Relaxed structures from a DFT study of Zn on Ni's site in NiSi (Pnma)

They can include metastable forms and reference structures, such as a clean host or a free molecule. Learned potentials proposed many of the starting structures, and made any amorphous part.

A periodic cell (Ni47Si48Zn), relaxed in PBEsol:
96
Lattice="0 0 -11.022 0 -10.0772 -5.511 -10.1986 0 -5.511" pbc="T T T"
Ni -10.145 -9.242 -21.017
Si -9.291 -9.239 -18.809
Si -9.297 -5.886 -18.82
Ni -7.696 -7.556 -18.259
Ni -5.147 -7.549 -17.568
Si -6.738 -9.23 -17.012
Si -6.732 -5.88 -17.009
Si -8.559 -7.563 -16.062
Si -3.466 -7.562 -16.057
Si -8.554 -4.205 -16.059
Si -8.553 -0.838 -16.058
Ni -10.146 -9.237 -15.506
Ni -5.05 -9.234 -15.505
Ni -10.145 -5.878 -15.506
Ni -5.046 -5.857 -15.498
Ni -10.145 -2.521 -15.508
Ni -7.598 -9.232 -14.813
Ni -2.497 -9.236 -14.814
Ni -7.611 -5.894 -14.809
Ni -2.486 -5.912 -14.801
Ni -7.568 -2.523 -14.828
Si -6.006 -7.555 -14.262
Si -0.901 -7.568 -14.259
Si -6.044 -4.267 -14.184
Si -6.044 -0.777 -14.184
Si -9.297 -9.234 -13.309
Si -4.188 -9.238 -13.309
Si -9.291 -5.881 -13.297
Si -4.179 -5.888 -13.291
Si -9.284 -2.522 -13.314
Si -4.143 -2.521 -13.195
Ni -2.59 -4.214 -12.751
Ni -2.589 -0.828 -12.752
Ni -7.696 -7.564 -12.748
Ni -2.594 -7.561 -12.748
Ni -7.721 -4.2 -12.726
Ni -7.721 -0.844 -12.727
Ni -5.147 -7.571 -12.057
Ni -0.045 -7.556 -12.057
Ni -0.049 -4.2 -12.059
Ni -5.153 -4.211 -12.035
Ni -5.153 -0.831 -12.034
Si -6.732 -9.24 -11.498
Si -1.615 -9.223 -11.518
Si -6.738 -5.89 -11.5
Si -1.633 -5.882 -11.502
Si -6.748 -2.521 -11.486
Si -1.637 -2.521 -11.51
Si -8.559 -7.557 -10.55
Si -3.467 -7.558 -10.546
Si -8.566 -4.199 -10.527
Si -3.454 -4.204 -10.541
Si -8.566 -0.843 -10.527
Si -3.454 -0.838 -10.542
Ni -5.047 -9.264 -9.987
Ni -10.145 -5.883 -9.994
Ni -5.049 -5.886 -9.994
Ni -10.157 -2.521 -9.994
Ni -5.048 -2.521 -9.993
Ni -7.611 -9.227 -9.299
Ni -2.486 -9.208 -9.29
Ni -7.598 -5.888 -9.301
Ni -2.497 -5.884 -9.303
Ni -7.598 -2.521 -9.289
Ni -2.493 -2.521 -9.308
Si -6.006 -7.566 -8.752
Si -6.006 -4.206 -8.755
Si -0.904 -4.2 -8.756
Si -6.006 -0.836 -8.754
Si -0.904 -0.843 -8.756
Si -0.901 -7.553 -8.748
Si -4.179 -9.231 -7.78
Si -4.188 -5.882 -7.799
Si -9.291 -2.521 -7.793
Si -4.178 -2.521 -7.808
Ni -7.707 -4.237 -7.257
Ni -2.591 -4.207 -7.253
Ni -7.707 -0.806 -7.257
Ni -2.59 -0.835 -7.253
Ni -2.594 -7.559 -7.237
Ni -0.044 -7.564 -6.546
Ni -5.137 -4.192 -6.548
Ni -0.045 -4.195 -6.545
Ni -5.138 -0.852 -6.547
Ni -0.045 -0.848 -6.545
Si -6.831 -2.522 -6.093
Si -1.632 -9.238 -5.991
Si -1.615 -5.897 -6.007
Si -1.642 -2.521 -6.001
Si -3.376 -4.291 -5.075
Si -3.376 -0.752 -5.076
Zn -5.021 -2.522 -4.554
Ni -2.544 -2.521 -3.814
Si -0.916 -4.198 -3.245
Si -0.916 -0.844 -3.245
Ni -0.048 -0.843 -1.037
